Relaxed surfaces of Zr2Si2SbTe (P21/m)

Miller indices refer to the conventional cell with roughly a = 7.2 Å, b = 3.9 Å, c = 9.3 Å, beta = 90.3°. A slab's termination, or an adsorbate's site, needn't be the most stable one. Unless it was free, the lattice is the bulk crystal's, which may come from another functional.

A (101) slab (4 Sb, 8 Si, 4 Te and 8 Zr atoms), relaxed in r2SCAN:
24
Lattice="3.7975 0 0 0 11.746 0 0 0 25.6464" pbc="T T F"
Te 2.848 4.236 7.249
Zr 0.949 2.132 7.968
Sb 0.949 11.006 8.47
Si 2.848 7.477 9.215
Zr 0.949 5.322 9.389
Si 2.848 0.991 9.647
Si 0.949 2.524 10.53
Zr 2.848 9.921 10.531
Si 0.949 7.748 10.662
Sb 2.848 4.477 11.484
Zr 2.848 1.567 12.4
Te 0.949 11.117 12.553
Te 2.848 8.237 13.093
Zr 0.949 6.04 13.246
Sb 0.949 3.131 14.163
Si 2.848 11.605 14.984
Si 2.848 5.084 15.117
Zr 0.949 9.433 15.115
Si 0.949 6.617 15.999
Zr 2.848 2.286 16.258
Si 0.949 0.131 16.432
Sb 2.848 8.348 17.177
Zr 2.848 5.476 17.678
Te 0.949 3.372 18.397

A (10-1) slab (4 Sb, 8 Si, 4 Te and 8 Zr atoms), relaxed in r2SCAN:
24
Lattice="3.7975 0 0 0 11.7246 0 0 0 25.7861" pbc="T T F"
Sb 2.848 5.195 7.446
Zr 0.949 7.265 7.978
Te 0.949 10.264 8.461
Si 2.848 1.946 9.38
Zr 0.949 4.052 9.488
Si 2.848 8.309 9.728
Si 0.949 6.952 10.533
Zr 2.848 11.139 10.55
Si 0.949 1.558 10.853
Te 2.848 4.831 11.582
Zr 2.848 7.786 12.434
Sb 0.949 10.009 12.65
Sb 2.848 1.067 13.136
Zr 0.949 3.29 13.352
Te 0.949 6.245 14.204
Si 2.848 9.518 14.933
Zr 0.949 11.661 15.236
Si 2.848 4.124 15.253
Si 0.949 2.766 16.058
Zr 2.848 7.024 16.298
Si 0.949 9.13 16.406
Te 2.848 0.812 17.326
Zr 2.848 3.811 17.808
Sb 0.949 5.881 18.34

A (210) slab (8 Sb, 16 Si, 8 Te and 16 Zr atoms), relaxed in r2SCAN:
48
Lattice="9.4464 0 0 0.0133 10.3038 0 0 0 23.9108" pbc="T T F"
Sb 6.787 8.153 7.209
Te 8.011 2.736 7.569
Zr 7.854 5.681 7.846
Zr 6.171 0.517 7.91
Te 1.349 4.887 8.048
Si 0.106 7.841 7.957
Sb 3.306 9.946 8.031
Si 4.32 2.698 8.25
Si 9.022 10.078 8.223
Si 5.127 5.008 8.269
Zr 1.403 1.925 8.686
Zr 3.309 7.045 8.773
Zr 6.333 3.259 10.115
Zr 7.868 8.406 10.154
Si 0.215 0.259 10.481
Si 4.465 5.387 10.574
Te 8.097 5.474 10.645
Sb 6.052 0.303 10.68
Sb 3.419 2.562 10.732
Si 9.075 2.551 10.84
Te 1.316 7.669 10.75
Si 5.121 7.73 10.834
Zr 1.496 4.726 11.132
Zr 3.229 9.864 11.085
Zr 7.951 0.873 12.779
Zr 6.231 6.038 12.825
Si 0.371 3.048 13.071
Si 4.339 8.172 13.077
Sb 6.028 3.037 13.179
Sb 3.394 5.295 13.231
Te 8.143 8.233 13.16
Te 1.35 0.124 13.266
Si 4.981 0.211 13.337
Si 9.232 5.34 13.43
Zr 3.113 2.339 13.796
Zr 1.592 7.496 13.757
Zr 6.151 8.857 15.138
Zr 8.044 3.674 15.224
Si 4.32 0.59 15.642
Si 5.127 2.901 15.661
Si 0.438 5.824 15.688
Te 8.097 0.711 15.863
Sb 6.154 5.956 15.88
Zr 3.275 5.081 16.001
Si 9.353 8.061 15.953
Zr 1.605 10.222 16.065
Te 1.435 2.862 16.342
Sb 2.672 7.749 16.702

A (11-2) slab (8 Sb, 16 Si, 8 Te and 16 Zr atoms), relaxed in r2SCAN:
48
Lattice="7.9312 0 0 -3.6524 11.5577 0 0 0 24.9961" pbc="T T F"
Si 5.809 1.053 7.748
Zr 4.07 3.119 7.782
Te 1.122 3.343 7.769
Sb 4.263 5.984 8.15
Zr -0.767 5.558 8.153
Si 1.454 7.24 8.383
Te 3.095 0.384 8.501
Si -0.753 8.258 8.652
Sb 4.546 9.448 8.731
Zr 1.478 9.941 8.944
Si 6.237 2.843 9.233
Zr 0.178 0.725 9.334
Zr 2.315 5.044 10.181
Si 4.144 2.858 10.443
Zr 5.326 7.349 10.668
Te -0.624 5.206 10.883
Sb 2.381 7.896 10.931
Si -0.373 9.07 10.94
Si -2.616 10.157 11.285
Te 1.326 2.458 11.402
Sb 2.605 11.318 11.369
Zr 3.268 0.305 11.548
Si 4.413 4.762 11.894
Zr 6.33 2.6 12.064
Zr 0.441 7.005 12.933
Si 2.358 4.843 13.102
Zr 3.503 9.3 13.448
Te 5.444 7.147 13.594
Sb 0.514 9.844 13.627
Si -2.197 11.005 13.711
Si 7.144 0.534 14.056
Sb 4.39 1.709 14.065
Te -0.536 4.399 14.114
Zr 1.445 2.256 14.328
Si 2.627 6.747 14.553
Zr 4.455 4.56 14.816
Zr -1.338 8.879 15.662
Si 0.534 6.762 15.763
Zr 1.64 11.221 16.052
Sb 2.225 0.157 16.266
Si -0.408 1.347 16.345
Te 3.676 9.22 16.495
Si 5.317 2.365 16.613
Sb 2.508 3.62 16.846
Zr -0.394 4.047 16.843
Te 5.649 6.262 17.227
Zr 2.7 6.486 17.214
Si 0.962 8.552 17.248

A (001) slab (4 Sb, 8 Si, 4 Te and 8 Zr atoms), relaxed in r2SCAN with the first 12 atoms held:
24
Lattice="3.7975 0 0 0 6.9629 0 0 0 32.9236" pbc="T T F"
Si 0.949 4.216 12.211
Si 2.848 2.729 12.903
Sb 0.949 0.648 13.817
Zr 2.848 5.258 14.123
Zr 2.848 1.775 15.735
Te 0.949 4.082 15.977
Si 2.848 6.27 16.946
Si 0.949 0.657 17.614
Te 2.848 2.844 18.583
Zr 0.949 5.152 18.825
Zr 0.949 1.668 20.438
Sb 2.848 6.279 20.744
Si 0.949 0.447 7.633
Si 2.848 6.169 7.929
Te 2.848 2.763 8.975
Zr 0.949 5 9.441
Zr 0.949 1.745 10.992
Sb 2.848 6.299 11.277
Si 0.949 4.234 21.595
Si 2.848 2.791 22.184
Sb 0.949 0.445 23.505
Zr 2.848 5.154 23.508
Zr 2.848 2.123 24.765
Te 0.949 4.138 25.66

A (013) slab (10 Sb, 20 Si, 10 Te and 20 Zr atoms), relaxed in r2SCAN:
60
Lattice="6.9629 0 0 -0.018 14.7995 0 0 0 26.392" pbc="T T F"
Te 2.928 7.4 7.397
Sb 0.589 14.638 7.439
Si 0.318 5.037 7.621
Zr 1.541 2.621 7.986
Zr 1.865 9.991 7.961
Si 2.459 12.733 8.147
Te 4.092 1.343 8.709
Si 4.327 10.837 8.767
Si 6.154 3.461 8.879
Zr 5.144 6.112 8.943
Sb 6.286 8.822 8.907
Zr 5.251 13.493 9.009
Te 2.848 4.514 9.87
Sb 0.669 11.892 9.952
Zr 1.735 7.197 10.119
Zr 1.746 14.615 10.204
Si 0.597 2.385 10.487
Si 2.8 9.82 10.48
Si 6.241 0.487 11.134
Si 4.243 7.881 11.13
Zr 5.073 3.174 11.374
Zr 5.313 10.561 11.387
Sb 6.303 5.872 11.565
Te 4.074 13.248 11.587
Sb 0.686 8.921 12.333
Te 2.838 1.581 12.367
Zr 1.677 4.244 12.592
Zr 1.796 11.625 12.631
Si 2.749 6.892 12.834
Si 0.629 14.289 12.845
Si 6.298 12.387 13.547
Si 4.196 4.984 13.558
Zr 5.149 0.251 13.761
Zr 5.268 7.633 13.8
Te 4.107 10.295 14.025
Sb 6.259 2.955 14.059
Sb 0.642 6.004 14.827
Te 2.853 13.428 14.805
Zr 1.632 1.315 15.005
Zr 1.872 8.702 15.018
Si 2.702 3.995 15.262
Si 0.704 11.389 15.258
Si 4.145 2.056 15.912
Si 6.348 9.491 15.906
Zr 5.181 12.06 16.188
Zr 5.21 4.679 16.273
Sb 6.257 14.784 16.44
Te 4.097 7.362 16.522
Zr 1.801 5.764 17.449
Zr 1.676 13.183 17.383
Sb 0.659 3.054 17.485
Si 0.791 8.415 17.513
Si 2.618 1.039 17.625
Te 2.853 10.533 17.683
Si 4.467 13.943 18.245
Zr 5.08 1.885 18.431
Zr 5.404 9.255 18.406
Si 6.627 6.839 18.771
Te 4.017 4.476 18.995
Sb 6.338 12.037 18.954

A (210) slab (8 Sb, 16 Si, 8 Te and 16 Zr atoms), relaxed in r2SCAN:
48
Lattice="9.4464 0 0 0.0133 10.3038 0 0 0 25.0771" pbc="T T F"
Te 2.069 1.808 7.341
Sb 2.746 6.985 7.364
Si 4.877 2.158 7.692
Si 9.44 7.231 7.663
Zr 3.269 4.258 8.216
Zr 1.557 9.377 8.227
Te 8.089 2.735 9.441
Zr 7.916 5.681 9.447
Zr 6.259 0.484 9.479
Sb 6.014 7.806 9.76
Si 4.414 2.583 10.021
Si 0.292 7.809 9.952
Si 5.127 4.98 10.058
Si 9.052 10.106 10.091
Te 1.277 4.882 10.171
Sb 3.484 10.077 10.245
Zr 1.489 1.932 10.51
Zr 3.179 7.087 10.55
Zr 6.329 3.25 11.913
Zr 7.895 8.408 11.974
Si 0.323 0.265 12.365
Sb 6.007 0.284 12.401
Si 4.388 5.361 12.431
Te 8.139 5.454 12.366
Si 5.072 7.742 12.647
Sb 3.439 2.516 12.676
Si 9.124 2.535 12.713
Te 1.321 7.649 12.711
Zr 1.565 4.695 13.103
Zr 3.131 9.853 13.164
Zr 6.281 6.016 14.527
Zr 7.958 0.868 14.568
Sb 5.975 3.026 14.832
Te 8.183 8.221 14.906
Si 0.408 2.997 14.986
Si 4.333 8.123 15.019
Si 5.033 0.216 15.056
Si 9.167 5.294 15.125
Sb 3.446 5.297 15.317
Te 1.357 0.064 15.636
Zr 3.187 2.316 15.599
Zr 1.544 7.422 15.631
Zr 7.903 3.726 16.85
Zr 6.191 8.845 16.862
Si 4.569 0.642 17.385
Si 0.019 5.872 17.414
Te 7.378 0.991 17.736
Sb 6.713 6.118 17.714

A (21-2) slab (10 Sb, 20 Si, 10 Te and 20 Zr atoms), relaxed in r2SCAN:
60
Lattice="10.3038 0 0 4.6931 10.7443 0 0 0 27.0604" pbc="T T F"
Sb 5.355 3.994 7.729
Te 10.242 3.205 8.192
Zr 7.941 4.96 8.323
Si 7.125 2.016 8.77
Zr 2.804 3.387 9.001
Si 7.216 7.471 9.019
Te 1.933 0.447 9.159
Si 9.509 7.005 9.342
Zr 9.318 0.463 9.383
Si 4.921 1.514 9.396
Sb 12.565 6.138 9.694
Zr 8.877 9.542 10.069
Zr 5.145 6.052 10.237
Sb 11.934 9.495 10.31
Te 7.342 4.244 10.926
Zr 10.368 4.673 11.011
Si 4.473 3.196 11.064
Si 4.381 8.853 11.143
Si 6.765 8.103 11.308
Zr 6.628 1.409 11.587
Si 2.158 2.78 11.578
Te 9.57 1.863 11.798
Sb 9.659 7.355 12.035
Zr 1.468 0.003 12.172
Zr 12.647 7.352 12.446
Sb 9.148 10.651 12.818
Te 4.547 5.521 12.995
Si 11.959 4.469 13.222
Zr 7.486 5.93 13.325
Si 11.966 10.001 13.492
Si 14.347 9.303 13.568
Zr 3.83 2.629 13.735
Si 9.662 4.09 13.838
Te 6.77 3.038 14.065
Sb 6.862 8.652 14.242
Zr 8.974 1.207 14.614
Zr 9.849 8.556 14.888
Sb 1.657 1.204 15.026
Te 12.051 6.696 15.262
Si 9.158 5.779 15.482
Zr 4.689 7.15 15.474
Si 4.551 0.456 15.753
Si 11.629 10.45 15.918
Zr 11.252 3.886 16.049
Si 6.844 5.363 15.996
Te 3.974 4.315 16.134
Zr 6.172 2.507 16.823
Sb 14.379 9.809 16.751
Zr 7.132 9.762 16.991
Sb 9.056 2.421 17.366
Si 1.808 1.554 17.718
Si 6.395 7.045 17.665
Zr 12.302 8.096 17.678
Te 9.384 8.112 17.902
Si 4.101 1.088 18.042
Zr 8.512 5.172 18.06
Si 4.192 6.543 18.29
Zr 3.375 3.599 18.737
Te 11.378 5.354 18.868
Sb 5.962 4.565 19.331

A (112) slab (8 Sb, 16 Si, 8 Te and 16 Zr atoms), relaxed in r2SCAN:
48
Lattice="7.9312 0 0 3.6208 11.5676 0 0 0 25.0103" pbc="T T F"
Si 5.252 5.092 7.641
Zr 8.221 9.4 7.806
Si 9.89 11.516 7.807
Sb 5.233 9.201 7.932
Te 8.44 6.548 7.997
Zr 3.393 6.974 8.076
Te 8.714 2.968 8.299
Sb 3.813 0.57 8.708
Si 3.441 4.299 8.769
Zr 5.743 2.679 8.921
Si 10.504 9.65 9.25
Zr 0.808 0.258 9.376
Zr 6.502 7.475 10.186
Si 8.295 9.66 10.466
Zr 9.498 5.093 10.576
Si 3.765 3.42 10.944
Te 6.617 4.645 10.926
Sb 3.517 7.311 10.857
Te 6.803 1.177 11.295
Si 1.674 2.301 11.351
Sb 5.563 10.012 11.477
Zr 3.85 0.645 11.684
Si 8.68 7.7 11.918
Zr 10.533 9.931 12.099
Zr 4.655 5.485 12.912
Si 6.509 7.716 13.093
Zr 7.718 3.203 13.326
Sb 1.695 5.404 13.534
Si 1.962 1.547 13.66
Te 4.765 2.671 13.715
Si 7.803 0.428 14.067
Te 8.571 10.771 14.084
Sb 3.74 8.105 14.153
Zr 5.691 10.323 14.434
Si 6.894 5.756 14.544
Zr 8.686 7.941 14.824
Zr 2.829 3.591 15.635
Si 4.684 5.766 15.76
Zr 5.825 1.17 16.09
Si 3.817 11.117 16.241
Sb 7.755 3.279 16.302
Te 2.854 0.881 16.712
Zr 3.865 8.442 16.934
Te 6.748 8.869 17.013
Sb 2.025 6.215 17.078
Si 5.299 3.9 17.204
Zr 6.967 6.017 17.204
Si 9.936 10.324 17.369

A (211) slab (10 Sb, 20 Si, 10 Te and 20 Zr atoms), relaxed in r2SCAN:
60
Lattice="10.1811 0 0 -2.8206 9.9102 0 0 0 27.2765" pbc="T T F"
Si -2.467 9.694 7.662
Te 0.336 5.036 7.815
Sb 3.115 0.294 8.135
Zr 1.025 2.319 8.537
Zr 5.927 2.215 8.771
Si 3.657 3.819 8.76
Sb 3.77 9.226 8.815
Te 7.067 4.848 9.048
Si 3.701 6.22 8.999
Zr 1.211 7.532 8.971
Zr 6.2 7.686 9.052
Si 9.992 0.325 9.905
Si 8.661 2.303 9.877
Te -1.306 7.599 10.425
Zr -0.403 4.822 10.755
Sb 2.157 3.277 10.96
Si 2.335 6.238 11.035
Zr 4.815 4.763 11.109
Zr 2.591 0.27 11.287
Si 2.245 8.68 11.336
Zr 7.652 0.19 11.443
Sb 5.174 1.75 11.425
Te 5.78 7.331 11.927
Si 8.692 2.77 12.257
Si 7.378 4.778 12.455
Te 0.156 0.226 12.884
Sb 0.707 5.731 13.366
Zr -1.753 7.303 13.359
Si 0.901 8.751 13.43
Zr 3.333 7.249 13.484
Si 3.614 1.278 13.846
Zr 1.183 2.78 13.792
Zr 6.268 2.726 13.917
Sb 3.809 4.298 13.911
Te 4.359 9.803 14.392
Si 7.318 5.251 14.822
Si 6.004 7.259 15.019
Te 8.916 2.698 15.35
Zr 7.044 9.839 15.834
Si 2.27 1.35 15.941
Sb -0.659 8.279 15.851
Zr 1.924 9.759 15.989
Si 2.18 3.791 16.241
Zr -0.3 5.266 16.168
Sb 2.358 6.752 16.317
Zr 4.919 5.207 16.521
Te 5.821 2.43 16.851
Si 6.036 7.726 17.399
Si 4.704 9.704 17.372
Zr 8.497 2.343 18.224
Te 7.629 5.181 18.229
Zr 3.304 2.497 18.305
Si 0.815 3.809 18.277
Sb 0.745 0.803 18.462
Si 0.858 6.21 18.517
Zr -1.411 7.814 18.506
Zr 3.491 7.71 18.739
Sb 1.401 9.735 19.142
Te 4.18 4.993 19.462
Si 6.982 0.335 19.614
